Relaxed structures from a DFT study of these cases:
- MoF6 adsorbed on a full inhibitor layer of acetic acid (bound by AcOH → C2H3O2* + ½ H2; 5.6 per nm²) on bare TiN(100)
- the reaction [C2H3O2]* + MoF6 → F* + [C2H3O2]MoF5* at a full inhibitor layer of acetic acid (bound by AcOH → C2H3O2* + ½ H2; 5.6 per nm²) on bare TiN(100)
- the reaction MoF6 → MoF5* + F* at a full inhibitor layer of acetic acid (bound by AcOH → C2H3O2* + ½ H2; 5.6 per nm²) on bare TiN(100)
- MoF6 adsorbed on a full inhibitor layer of acetic acid (bound by AcOH → C2H3O2* + ½ H2; 5.6 per nm²), less one molecule per cell, on bare TiN(100)
- the reaction [C2H3O2]* + MoF6 → F* + [C2H3O2]MoF5* at a full inhibitor layer of acetic acid (bound by AcOH → C2H3O2* + ½ H2; 5.6 per nm²), less one molecule per cell, on bare TiN(100)

They can include metastable forms and reference structures, such as a clean host or a free molecule. Learned potentials proposed many of the starting structures, and made any amorphous part.

A slab (C18F6H27MoN80O18Ti80), relaxed in r2SCAN+rVV10 with the first 80 atoms held:
230
Lattice="13.3585 0 0 0 13.3585 0 0 0 27.5" pbc="T T F"
N 0 0 6
N 6.679 0 6
Ti 4.676 0.668 6
Ti 11.355 0.668 6
N 2.672 1.336 6
N 9.351 1.336 6
Ti 0.668 2.004 6
Ti 7.347 2.004 6
N 5.343 2.672 6
N 12.023 2.672 6
Ti 3.34 3.34 6
Ti 10.019 3.34 6
N 1.336 4.008 6
N 8.015 4.008 6
Ti 6.011 4.676 6
Ti 12.691 4.676 6
N 4.008 5.343 6
N 10.687 5.343 6
Ti 2.004 6.011 6
Ti 8.683 6.011 6
N 0 6.679 6
N 6.679 6.679 6
Ti 4.676 7.347 6
Ti 11.355 7.347 6
N 2.672 8.015 6
N 9.351 8.015 6
Ti 0.668 8.683 6
Ti 7.347 8.683 6
N 5.343 9.351 6
N 12.023 9.351 6
Ti 3.34 10.019 6
Ti 10.019 10.019 6
N 1.336 10.687 6
N 8.015 10.687 6
Ti 6.011 11.355 6
Ti 12.691 11.355 6
N 4.008 12.023 6
N 10.687 12.023 6
Ti 2.004 12.691 6
Ti 8.683 12.691 6
Ti 0 0 8.112
Ti 6.679 0 8.112
N 4.676 0.668 8.112
N 11.355 0.668 8.112
Ti 2.672 1.336 8.112
Ti 9.351 1.336 8.112
N 0.668 2.004 8.112
N 7.347 2.004 8.112
Ti 5.343 2.672 8.112
Ti 12.023 2.672 8.112
N 3.34 3.34 8.112
N 10.019 3.34 8.112
Ti 1.336 4.008 8.112
Ti 8.015 4.008 8.112
N 6.011 4.676 8.112
N 12.691 4.676 8.112
Ti 4.008 5.343 8.112
Ti 10.687 5.343 8.112
N 2.004 6.011 8.112
N 8.683 6.011 8.112
Ti 0 6.679 8.112
Ti 6.679 6.679 8.112
N 4.676 7.347 8.112
N 11.355 7.347 8.112
Ti 2.672 8.015 8.112
Ti 9.351 8.015 8.112
N 0.668 8.683 8.112
N 7.347 8.683 8.112
Ti 5.343 9.351 8.112
Ti 12.023 9.351 8.112
N 3.34 10.019 8.112
N 10.019 10.019 8.112
Ti 1.336 10.687 8.112
Ti 8.015 10.687 8.112
N 6.011 11.355 8.112
N 12.691 11.355 8.112
Ti 4.008 12.023 8.112
Ti 10.687 12.023 8.112
N 2.004 12.691 8.112
N 8.683 12.691 8.112
Ti 4.676 0.673 10.22
Ti 11.353 0.666 10.238
Ti 0.661 2.006 10.228
Ti 7.358 1.996 10.223
N 5.347 2.672 10.248
Ti 3.339 3.346 10.218
Ti 10.023 3.338 10.24
Ti 6.013 4.675 10.208
Ti 12.69 4.675 10.243
Ti 2 6.012 10.226
Ti 8.684 6.002 10.222
Ti 11.362 7.344 10.222
Ti 4.665 7.357 10.221
Ti 0.67 8.69 10.223
Ti 7.345 8.675 10.22
Ti 3.341 10.024 10.233
Ti 10.012 10.01 10.216
Ti 6.011 11.354 10.215
Ti 12.69 11.359 10.218
Ti 2.011 12.699 10.219
Ti 8.684 12.687 10.234
N 0.001 0.002 10.258
N 2.671 1.344 10.255
N 9.356 1.332 10.266
N 12.02 2.671 10.269
N 1.333 4.008 10.262
N 8.018 4.001 10.258
N 4.007 5.349 10.251
N 10.689 5.341 10.265
N 0.003 6.68 10.262
N 6.675 6.678 10.251
N 2.667 8.02 10.259
N 9.351 8.006 10.254
N 5.342 9.352 10.256
N 12.021 9.352 10.253
N 1.339 10.693 10.256
N 8.013 10.683 10.253
N 4.009 12.026 10.255
N 10.684 12.019 10.259
N 6.681 13.357 10.255
N 6.006 4.676 12.231
N 6.011 11.354 12.241
N 12.69 11.356 12.247
N 11.363 0.64 12.335
N 4.666 0.704 12.281
N 0.652 1.991 12.285
N 7.356 1.973 12.278
N 3.37 3.359 12.287
N 10.01 3.354 12.333
N 2.017 5.991 12.292
N 8.653 5.991 12.295
N 4.657 7.379 12.283
N 11.381 7.367 12.276
N 7.355 8.645 12.283
N 0.656 8.72 12.289
N 9.987 9.988 12.269
N 2.041 12.712 12.272
Ti 9.351 1.314 12.373
Ti 2.679 1.36 12.371
Ti 5.349 2.676 12.357
Ti 12.023 2.674 12.378
Ti 1.342 4.008 12.384
Ti 8.011 3.999 12.375
N 12.696 4.682 12.36
Ti 4.012 5.349 12.358
Ti 10.685 5.347 12.389
Ti 0.009 6.68 12.381
Ti 6.669 6.67 12.358
Ti 2.664 8.032 12.376
Ti 9.34 7.998 12.369
Ti 5.34 9.356 12.369
Ti 12.025 9.356 12.366
N 3.343 10.03 12.362
Ti 1.345 10.7 12.37
Ti 8.01 10.672 12.364
Ti 4.013 12.039 12.37
Ti 10.68 12.008 12.375
N 8.676 12.673 12.353
Ti -0.001 13.353 12.373
Ti 6.681 13.351 12.367
O 7.636 3.829 14.342
O 10.754 11.596 14.343
O 0.276 13.058 14.344
F 9.463 1.384 14.401
O 2.533 1.68 14.387
F 11.914 2.578 14.404
O 5.648 2.8 14.368
O 1.517 3.681 14.371
O 4.313 5.55 14.365
O 10.583 5.751 14.354
O 6.319 6.557 14.372
O 0.314 6.89 14.375
O 9.494 7.709 14.382
O 2.328 7.883 14.388
O 5.692 9.493 14.382
O 11.835 9.635 14.376
O 7.719 10.459 14.366
O 1.227 11.03 14.375
O 4.306 12.27 14.379
O 6.333 13.232 14.367
C 6.671 3.278 14.946
C 5.267 6.148 14.943
C 11.213 10.586 14.943
C 0.826 12.09 14.943
C 2.003 2.674 14.968
C 10.087 6.743 14.956
C 1.299 7.426 14.964
C 6.735 9.923 14.954
C 5.283 12.837 14.951
F 11.506 0.316 15.877
Mo 10.692 1.97 15.907
F 9.881 3.624 15.894
C 6.76 3.168 16.434
C 5.119 6.43 16.407
C 10.254 6.792 16.441
C 6.831 9.768 16.442
C 10.969 10.492 16.416
C 1.049 12.229 16.416
C 5.177 13.089 16.424
H 4.687 0.701 16.54
C 1.905 2.665 16.46
H 4.691 7.434 16.487
C 1.205 7.545 16.455
H 10.031 9.945 16.544
H 2 12.755 16.539
H 11.239 7.224 16.639
H 7.314 8.806 16.634
H 7.328 2.262 16.667
H 0.863 2.465 16.73
H 0.423 8.274 16.678
H 2.155 3.651 16.85
H 7.323 4.005 16.843
H 10.856 11.485 16.845
H 2.547 1.901 16.893
H 5.769 3.092 16.877
H 4.436 5.723 16.873
H 10.238 5.785 16.851
H 6.087 6.431 16.904
H 0.897 6.59 16.881
H 9.499 7.426 16.9
H 2.145 7.882 16.884
H 5.842 9.752 16.896
H 11.761 9.93 16.908
H 7.448 10.556 16.87
H 1.133 11.253 16.889
H 4.559 12.332 16.903
H 0.261 12.832 16.863
H 6.163 13.148 16.879
F 9.465 1.358 17.206
F 11.922 2.549 17.218

A slab (C18F6H27MoN80O18Ti80), relaxed in r2SCAN+rVV10 with the first 80 atoms held:
230
Lattice="13.3585 0 0 0 13.3585 0 0 0 27.5" pbc="T T F"
N 0 0 6
N 6.679 0 6
Ti 4.676 0.668 6
Ti 11.355 0.668 6
N 2.672 1.336 6
N 9.351 1.336 6
Ti 0.668 2.004 6
Ti 7.347 2.004 6
N 5.343 2.672 6
N 12.023 2.672 6
Ti 3.34 3.34 6
Ti 10.019 3.34 6
N 1.336 4.008 6
N 8.015 4.008 6
Ti 6.011 4.676 6
Ti 12.691 4.676 6
N 4.008 5.343 6
N 10.687 5.343 6
Ti 2.004 6.011 6
Ti 8.683 6.011 6
N 0 6.679 6
N 6.679 6.679 6
Ti 4.676 7.347 6
Ti 11.355 7.347 6
N 2.672 8.015 6
N 9.351 8.015 6
Ti 0.668 8.683 6
Ti 7.347 8.683 6
N 5.343 9.351 6
N 12.023 9.351 6
Ti 3.34 10.019 6
Ti 10.019 10.019 6
N 1.336 10.687 6
N 8.015 10.687 6
Ti 6.011 11.355 6
Ti 12.691 11.355 6
N 4.008 12.023 6
N 10.687 12.023 6
Ti 2.004 12.691 6
Ti 8.683 12.691 6
Ti 0 0 8.112
Ti 6.679 0 8.112
N 4.676 0.668 8.112
N 11.355 0.668 8.112
Ti 2.672 1.336 8.112
Ti 9.351 1.336 8.112
N 0.668 2.004 8.112
N 7.347 2.004 8.112
Ti 5.343 2.672 8.112
Ti 12.023 2.672 8.112
N 3.34 3.34 8.112
N 10.019 3.34 8.112
Ti 1.336 4.008 8.112
Ti 8.015 4.008 8.112
N 6.011 4.676 8.112
N 12.691 4.676 8.112
Ti 4.008 5.343 8.112
Ti 10.687 5.343 8.112
N 2.004 6.011 8.112
N 8.683 6.011 8.112
Ti 0 6.679 8.112
Ti 6.679 6.679 8.112
N 4.676 7.347 8.112
N 11.355 7.347 8.112
Ti 2.672 8.015 8.112
Ti 9.351 8.015 8.112
N 0.668 8.683 8.112
N 7.347 8.683 8.112
Ti 5.343 9.351 8.112
Ti 12.023 9.351 8.112
N 3.34 10.019 8.112
N 10.019 10.019 8.112
Ti 1.336 10.687 8.112
Ti 8.015 10.687 8.112
N 6.011 11.355 8.112
N 12.691 11.355 8.112
Ti 4.008 12.023 8.112
Ti 10.687 12.023 8.112
N 2.004 12.691 8.112
N 8.683 12.691 8.112
Ti 4.676 0.672 10.219
Ti 11.353 0.666 10.239
Ti 0.66 2.007 10.227
Ti 7.358 1.996 10.223
N 5.347 2.671 10.247
Ti 3.339 3.346 10.217
Ti 10.023 3.337 10.24
Ti 6.013 4.675 10.208
Ti 12.69 4.675 10.243
Ti 2 6.012 10.226
Ti 8.684 6.001 10.223
Ti 11.362 7.343 10.222
Ti 4.665 7.357 10.221
Ti 0.67 8.69 10.223
Ti 7.345 8.676 10.22
Ti 3.341 10.024 10.232
Ti 10.013 10.011 10.216
Ti 6.011 11.354 10.215
Ti 12.69 11.359 10.218
Ti 2.011 12.698 10.218
Ti 8.684 12.686 10.233
N 0.001 0.002 10.257
N 2.671 1.344 10.254
N 9.356 1.332 10.268
N 12.02 2.672 10.269
N 1.334 4.008 10.262
N 8.018 4.001 10.258
N 4.006 5.349 10.251
N 10.688 5.341 10.265
N 0.003 6.68 10.261
N 6.676 6.679 10.251
N 2.668 8.02 10.259
N 9.351 8.006 10.253
N 5.342 9.352 10.256
N 12.022 9.352 10.253
N 1.339 10.693 10.255
N 8.014 10.683 10.253
N 4.01 12.025 10.255
N 10.684 12.019 10.26
N 6.681 13.357 10.254
N 6.006 4.676 12.231
N 6.011 11.354 12.242
N 12.691 11.357 12.247
N 11.363 0.641 12.336
N 4.666 0.704 12.281
N 0.652 1.991 12.285
N 7.356 1.973 12.279
N 3.37 3.359 12.288
N 10.01 3.354 12.332
N 2.018 5.991 12.292
N 8.653 5.991 12.295
N 4.658 7.379 12.284
N 11.381 7.366 12.278
N 7.355 8.645 12.282
N 0.657 8.72 12.289
N 9.987 9.988 12.269
N 2.041 12.712 12.272
Ti 9.352 1.314 12.375
Ti 2.68 1.359 12.37
Ti 5.348 2.676 12.356
Ti 12.022 2.675 12.378
Ti 1.343 4.006 12.385
Ti 8.01 3.998 12.375
N 12.696 4.683 12.362
Ti 4.011 5.348 12.358
Ti 10.688 5.349 12.387
Ti 0.009 6.681 12.382
Ti 6.668 6.67 12.358
Ti 2.665 8.034 12.377
Ti 9.341 7.998 12.368
Ti 5.34 9.357 12.37
Ti 12.025 9.355 12.365
N 3.343 10.03 12.362
Ti 1.344 10.701 12.372
Ti 8.01 10.673 12.365
Ti 4.013 12.039 12.37
Ti 10.68 12.007 12.378
N 8.677 12.673 12.355
Ti 0 13.354 12.372
Ti 6.682 13.351 12.367
O 7.634 3.827 14.347
O 10.758 11.595 14.345
O 0.277 13.06 14.343
F 9.462 1.388 14.403
O 2.534 1.677 14.383
F 11.911 2.585 14.405
O 5.647 2.795 14.365
O 1.518 3.679 14.374
O 4.313 5.546 14.366
O 10.564 5.743 14.353
O 6.32 6.553 14.375
O 0.321 6.881 14.376
O 9.474 7.7 14.383
O 2.334 7.877 14.385
O 5.696 9.484 14.382
O 11.834 9.631 14.37
O 7.722 10.452 14.368
O 1.226 11.032 14.374
O 4.308 12.265 14.378
O 6.336 13.229 14.367
C 6.671 3.266 14.945
C 5.27 6.138 14.946
C 11.218 10.582 14.942
C 0.822 12.09 14.943
C 2 2.668 14.967
C 10.018 6.707 14.957
C 1.317 7.395 14.964
C 6.745 9.899 14.953
C 5.291 12.822 14.952
F 11.509 0.324 15.873
Mo 10.691 1.976 15.911
F 9.881 3.628 15.905
C 6.76 3.135 16.432
C 5.121 6.397 16.415
C 6.866 9.702 16.435
C 10.986 10.496 16.417
C 1.037 12.216 16.418
C 5.197 13.039 16.431
C 1.902 2.652 16.459
C 9.982 6.65 16.452
H 4.566 7.335 16.512
C 1.299 7.403 16.462
H 4.634 0.606 16.579
H 7.453 8.791 16.589
H 9.953 10.167 16.555
H 2.055 12.592 16.556
H 7.349 2.239 16.651
H 0.846 2.585 16.736
H 9.069 6.118 16.735
H 10.822 6.072 16.829
H 1.677 6.437 16.806
H 0.278 7.508 16.825
H 1.94 8.192 16.85
H 0.335 12.926 16.849
H 2.45 1.814 16.882
H 5.771 3.027 16.871
H 2.281 3.596 16.854
H 7.302 3.977 16.858
H 4.54 5.608 16.887
H 6.09 6.514 16.894
H 9.955 7.651 16.877
H 5.889 9.57 16.893
H 11.655 9.773 16.878
H 7.404 10.533 16.886
H 0.971 11.242 16.898
H 11.082 11.483 16.867
H 4.647 12.227 16.904
H 6.185 13.161 16.87
F 9.469 1.356 17.21
F 11.926 2.553 17.221

A slab (C18F6H27MoN80O18Ti80, net moment 1.7 μB), relaxed in r2SCAN+rVV10 with the first 80 atoms held:
230
Lattice="13.3585 0 0 0 13.3585 0 0 0 27.5" pbc="T T F"
N 0 0 6
N 6.679 0 6
Ti 4.676 0.668 6
Ti 11.355 0.668 6
N 2.672 1.336 6
N 9.351 1.336 6
Ti 0.668 2.004 6
Ti 7.347 2.004 6
N 5.343 2.672 6
N 12.023 2.672 6
Ti 3.34 3.34 6
Ti 10.019 3.34 6
N 1.336 4.008 6
N 8.015 4.008 6
Ti 6.011 4.676 6
Ti 12.691 4.676 6
N 4.008 5.343 6
N 10.687 5.343 6
Ti 2.004 6.011 6
Ti 8.683 6.011 6
N 0 6.679 6
N 6.679 6.679 6
Ti 4.676 7.347 6
Ti 11.355 7.347 6
N 2.672 8.015 6
N 9.351 8.015 6
Ti 0.668 8.683 6
Ti 7.347 8.683 6
N 5.343 9.351 6
N 12.023 9.351 6
Ti 3.34 10.019 6
Ti 10.019 10.019 6
N 1.336 10.687 6
N 8.015 10.687 6
Ti 6.011 11.355 6
Ti 12.691 11.355 6
N 4.008 12.023 6
N 10.687 12.023 6
Ti 2.004 12.691 6
Ti 8.683 12.691 6
Ti 0 0 8.112
Ti 6.679 0 8.112
N 4.676 0.668 8.112
N 11.355 0.668 8.112
Ti 2.672 1.336 8.112
Ti 9.351 1.336 8.112
N 0.668 2.004 8.112
N 7.347 2.004 8.112
Ti 5.343 2.672 8.112
Ti 12.023 2.672 8.112
N 3.34 3.34 8.112
N 10.019 3.34 8.112
Ti 1.336 4.008 8.112
Ti 8.015 4.008 8.112
N 6.011 4.676 8.112
N 12.691 4.676 8.112
Ti 4.008 5.343 8.112
Ti 10.687 5.343 8.112
N 2.004 6.011 8.112
N 8.683 6.011 8.112
Ti 0 6.679 8.112
Ti 6.679 6.679 8.112
N 4.676 7.347 8.112
N 11.355 7.347 8.112
Ti 2.672 8.015 8.112
Ti 9.351 8.015 8.112
N 0.668 8.683 8.112
N 7.347 8.683 8.112
Ti 5.343 9.351 8.112
Ti 12.023 9.351 8.112
N 3.34 10.019 8.112
N 10.019 10.019 8.112
Ti 1.336 10.687 8.112
Ti 8.015 10.687 8.112
N 6.011 11.355 8.112
N 12.691 11.355 8.112
Ti 4.008 12.023 8.112
Ti 10.687 12.023 8.112
N 2.004 12.691 8.112
N 8.683 12.691 8.112
Ti 4.676 0.673 10.219
Ti 11.351 0.668 10.235
Ti 0.66 2.007 10.227
Ti 7.359 1.995 10.221
N 5.348 2.671 10.248
Ti 3.339 3.346 10.217
Ti 10.024 3.336 10.236
Ti 6.013 4.675 10.208
Ti 12.689 4.674 10.24
Ti 2 6.012 10.225
Ti 8.685 6.001 10.221
Ti 11.362 7.344 10.221
Ti 4.665 7.357 10.22
Ti 0.669 8.69 10.223
Ti 7.345 8.675 10.22
Ti 3.341 10.024 10.231
Ti 10.012 10.01 10.216
Ti 6.011 11.354 10.214
Ti 12.69 11.359 10.218
Ti 2.011 12.699 10.218
Ti 8.684 12.688 10.23
N 0 0.002 10.259
N 2.671 1.344 10.255
N 9.355 1.332 10.27
N 12.02 2.672 10.273
N 1.333 4.008 10.262
N 8.018 4.001 10.257
N 4.007 5.349 10.251
N 10.689 5.341 10.266
N 0.003 6.68 10.261
N 6.676 6.678 10.25
N 2.667 8.02 10.259
N 9.351 8.006 10.254
N 5.342 9.352 10.256
N 12.021 9.352 10.253
N 1.339 10.693 10.255
N 8.013 10.684 10.253
N 4.009 12.026 10.255
N 10.684 12.019 10.259
N 6.68 13.356 10.254
N 6.006 4.676 12.23
N 6.011 11.354 12.241
N 12.69 11.357 12.246
N 11.361 0.643 12.333
N 4.665 0.705 12.281
N 0.651 1.992 12.283
N 7.356 1.972 12.274
N 3.371 3.358 12.287
N 10.013 3.352 12.331
N 2.017 5.991 12.292
N 8.654 5.99 12.294
N 4.657 7.379 12.283
N 11.381 7.368 12.274
N 7.355 8.645 12.283
N 0.656 8.72 12.288
N 9.987 9.987 12.267
N 2.041 12.712 12.269
N 8.675 12.673 12.348
Ti 9.35 1.314 12.403
Ti 2.68 1.36 12.375
Ti 5.348 2.676 12.361
Ti 12.02 2.673 12.394
Ti 1.341 4.008 12.387
Ti 8.012 4 12.377
N 12.696 4.682 12.358
Ti 4.011 5.349 12.36
Ti 10.688 5.347 12.392
Ti 0.01 6.681 12.381
Ti 6.669 6.67 12.359
Ti 2.665 8.032 12.378
Ti 9.34 7.998 12.371
Ti 5.339 9.356 12.37
Ti 12.024 9.357 12.368
N 3.343 10.03 12.362
Ti 1.345 10.699 12.373
Ti 8.01 10.67 12.364
Ti 4.013 12.038 12.371
Ti 10.679 12.009 12.378
Ti 0.001 13.354 12.377
Ti 6.681 13.351 12.368
O 7.636 3.833 14.333
O 10.592 5.758 14.344
O 10.75 11.595 14.335
O 0.29 13.056 14.333
F 9.416 1.363 14.377
O 2.523 1.679 14.383
F 11.945 2.591 14.401
O 5.655 2.795 14.367
O 1.515 3.683 14.366
O 4.316 5.548 14.363
O 6.321 6.557 14.369
O 0.314 6.888 14.372
O 9.494 7.709 14.38
O 2.329 7.879 14.387
O 5.692 9.492 14.38
O 11.837 9.639 14.373
O 7.718 10.459 14.363
O 1.228 11.026 14.372
O 4.304 12.269 14.376
O 6.331 13.231 14.364
C 6.681 3.272 14.942
C 5.271 6.143 14.943
C 11.218 10.593 14.942
C 0.83 12.088 14.94
C 5.281 12.836 14.949
C 1.983 2.669 14.967
C 10.092 6.744 14.953
C 1.301 7.42 14.963
C 6.735 9.923 14.953
F 11.565 0.304 15.888
Mo 10.698 1.966 15.924
F 9.896 3.658 15.912
C 6.786 3.15 16.427
C 5.13 6.412 16.409
C 10.264 6.785 16.436
C 6.834 9.767 16.44
C 10.991 10.516 16.417
C 1.042 12.231 16.412
C 5.175 13.089 16.421
H 4.679 0.698 16.537
C 1.851 2.646 16.453
H 4.705 7.416 16.5
C 1.211 7.527 16.454
H 1.979 12.779 16.541
H 7.347 2.235 16.643
H 11.256 7.202 16.632
H 7.327 8.809 16.63
H 10.043 9.992 16.564
H 0.8 2.454 16.697
H 0.458 8.285 16.684
H 7.367 3.974 16.834
H 10.238 5.773 16.836
H 10.907 11.517 16.834
H 0.237 12.819 16.849
H 2.476 1.874 16.895
H 5.8 3.081 16.882
H 2.098 3.626 16.859
H 4.449 5.702 16.872
H 6.101 6.407 16.901
H 0.866 6.582 16.872
H 9.518 7.427 16.9
H 2.163 7.825 16.886
H 5.846 9.741 16.895
H 11.777 9.94 16.903
H 7.446 10.559 16.868
H 1.143 11.257 16.886
H 4.561 12.329 16.901
H 6.161 13.155 16.876
F 9.453 1.336 17.185
F 11.97 2.566 17.217

A slab (C18F6H27MoN80O18Ti80), relaxed in r2SCAN+rVV10 with the first 80 atoms held:
230
Lattice="13.3585 0 0 0 13.3585 0 0 0 27.5" pbc="T T F"
N 0 0 6
N 6.679 0 6
Ti 4.676 0.668 6
Ti 11.355 0.668 6
N 2.672 1.336 6
N 9.351 1.336 6
Ti 0.668 2.004 6
Ti 7.347 2.004 6
N 5.343 2.672 6
N 12.023 2.672 6
Ti 3.34 3.34 6
Ti 10.019 3.34 6
N 1.336 4.008 6
N 8.015 4.008 6
Ti 6.011 4.676 6
Ti 12.691 4.676 6
N 4.008 5.343 6
N 10.687 5.343 6
Ti 2.004 6.011 6
Ti 8.683 6.011 6
N 0 6.679 6
N 6.679 6.679 6
Ti 4.676 7.347 6
Ti 11.355 7.347 6
N 2.672 8.015 6
N 9.351 8.015 6
Ti 0.668 8.683 6
Ti 7.347 8.683 6
N 5.343 9.351 6
N 12.023 9.351 6
Ti 3.34 10.019 6
Ti 10.019 10.019 6
N 1.336 10.687 6
N 8.015 10.687 6
Ti 6.011 11.355 6
Ti 12.691 11.355 6
N 4.008 12.023 6
N 10.687 12.023 6
Ti 2.004 12.691 6
Ti 8.683 12.691 6
Ti 0 0 8.112
Ti 6.679 0 8.112
N 4.676 0.668 8.112
N 11.355 0.668 8.112
Ti 2.672 1.336 8.112
Ti 9.351 1.336 8.112
N 0.668 2.004 8.112
N 7.347 2.004 8.112
Ti 5.343 2.672 8.112
Ti 12.023 2.672 8.112
N 3.34 3.34 8.112
N 10.019 3.34 8.112
Ti 1.336 4.008 8.112
Ti 8.015 4.008 8.112
N 6.011 4.676 8.112
N 12.691 4.676 8.112
Ti 4.008 5.343 8.112
Ti 10.687 5.343 8.112
N 2.004 6.011 8.112
N 8.683 6.011 8.112
Ti 0 6.679 8.112
Ti 6.679 6.679 8.112
N 4.676 7.347 8.112
N 11.355 7.347 8.112
Ti 2.672 8.015 8.112
Ti 9.351 8.015 8.112
N 0.668 8.683 8.112
N 7.347 8.683 8.112
Ti 5.343 9.351 8.112
Ti 12.023 9.351 8.112
N 3.34 10.019 8.112
N 10.019 10.019 8.112
Ti 1.336 10.687 8.112
Ti 8.015 10.687 8.112
N 6.011 11.355 8.112
N 12.691 11.355 8.112
Ti 4.008 12.023 8.112
Ti 10.687 12.023 8.112
N 2.004 12.691 8.112
N 8.683 12.691 8.112
N 0.004 0.002 10.246
Ti 4.673 0.671 10.221
Ti 11.358 0.675 10.225
N 9.349 1.331 10.238
Ti 0.655 2.029 10.224
Ti 7.339 2.001 10.216
N 5.344 2.671 10.247
Ti 3.346 3.339 10.221
Ti 10.042 3.349 10.225
Ti 6.013 4.676 10.206
Ti 12.685 4.664 10.231
Ti 1.998 6.009 10.226
Ti 8.682 6 10.221
N 6.678 6.679 10.249
Ti 11.364 7.345 10.23
Ti 4.669 7.358 10.22
Ti 0.671 8.696 10.226
Ti 7.353 8.68 10.223
Ti 3.34 10.023 10.231
Ti 10.018 10.012 10.222
Ti 12.681 11.343 10.221
Ti 6.004 11.356 10.22
Ti 2.018 12.694 10.231
Ti 8.681 12.663 10.232
N 2.666 1.342 10.264
N 12.021 2.671 10.263
N 1.338 4.012 10.26
N 8.021 3.999 10.255
N 4.008 5.348 10.251
N 10.689 5.348 10.262
N 0.002 6.678 10.264
N 2.668 8.018 10.26
N 9.354 8.006 10.258
N 12.021 9.348 10.258
N 5.344 9.352 10.257
N 1.338 10.695 10.255
N 8.012 10.679 10.254
N 4.007 12.026 10.258
N 10.685 12.022 10.263
N 6.68 13.355 10.257
Ti 13.354 0.007 12.238
Ti 9.356 1.316 12.224
N 6.018 4.672 12.237
N 6.011 11.354 12.249
N 4.663 0.702 12.28
N 11.352 0.656 12.34
N 0.644 1.998 12.291
N 7.365 1.968 12.284
N 10.011 3.33 12.324
N 3.376 3.36 12.274
N 12.695 4.676 12.34
N 2.02 5.992 12.282
N 8.655 5.986 12.29
N 4.662 7.376 12.284
N 11.381 7.36 12.295
N 7.357 8.644 12.284
N 0.656 8.707 12.285
N 3.354 10.022 12.337
N 9.993 9.997 12.281
N 12.702 11.377 12.28
N 2.004 12.719 12.345
Ti 2.677 1.352 12.397
Ti 5.36 2.675 12.354
Ti 1.335 4.004 12.384
Ti 8.008 3.995 12.367
Ti 4.018 5.348 12.355
Ti 10.686 5.341 12.378
Ti 0.008 6.694 12.385
Ti 6.676 6.669 12.356
Ti 2.666 8.027 12.375
Ti 9.349 7.992 12.375
Ti 5.344 9.356 12.372
Ti 12.028 9.364 12.38
Ti 1.336 10.708 12.383
Ti 8.012 10.675 12.369
Ti 4.004 12.037 12.373
Ti 10.683 12.009 12.395
N 8.68 12.684 12.367
Ti 6.678 13.347 12.375
Ti 12.014 2.671 12.574
F 11.948 2.668 14.344
O 2.626 1.744 14.378
O 5.681 2.819 14.377
O 1.627 3.75 14.365
O 7.71 3.779 14.37
O 4.329 5.545 14.371
O 10.51 5.671 14.364
O 6.339 6.546 14.371
O 0.334 6.842 14.37
O 9.479 7.665 14.392
O 2.358 7.812 14.391
O 5.693 9.485 14.389
O 11.827 9.652 14.377
O 7.719 10.453 14.371
O 1.386 10.698 14.359
O 10.781 11.633 14.373
O 4.294 12.246 14.375
O 6.308 13.235 14.384
C 2.272 2.825 14.943
C 5.286 6.142 14.945
C 6.722 3.244 14.957
C 9.999 6.658 14.964
C 1.368 7.272 14.964
C 6.744 9.902 14.959
C 11.196 10.591 14.958
C 5.264 12.813 14.963
C 1.322 11.289 15.462
O 0.596 12.33 15.605
F 0.292 1.626 16.157
H 2.897 10.089 16.191
C 2.71 3.066 16.349
H 3.625 3.662 16.282
C 6.823 3.09 16.444
C 5.146 6.433 16.409
C 1.406 7.087 16.449
C 6.869 9.705 16.44
C 10.886 10.416 16.408
C 5.147 12.983 16.446
C 10.049 6.643 16.46
H 4.694 7.427 16.481
H 10.12 9.638 16.472
H 7.544 2.294 16.649
H 1.502 6.016 16.642
H 7.413 8.768 16.59
C 2.095 10.701 16.6
F 11.636 0.043 16.681
H 4.264 0.232 16.656
H 10.085 5.62 16.826
H 10.969 7.149 16.766
H 10.521 11.34 16.843
H 6.039 0.084 16.863
H 2.915 2.132 16.863
H 5.863 2.826 16.881
H 1.954 3.634 16.886
H 7.221 4.002 16.888
H 4.483 5.721 16.895
H 6.118 6.466 16.895
H 9.207 7.188 16.884
H 0.462 7.411 16.886
H 2.24 7.618 16.897
H 5.892 9.615 16.91
H 11.767 10.067 16.947
H 7.45 10.51 16.885
H 4.971 12.012 16.909
Mo 0.061 0.124 17.223
H 1.421 10.074 17.189
H 2.47 11.479 17.26
F 1.894 0.208 17.704
F 13.248 11.874 18.176
F 12.977 1.118 18.739
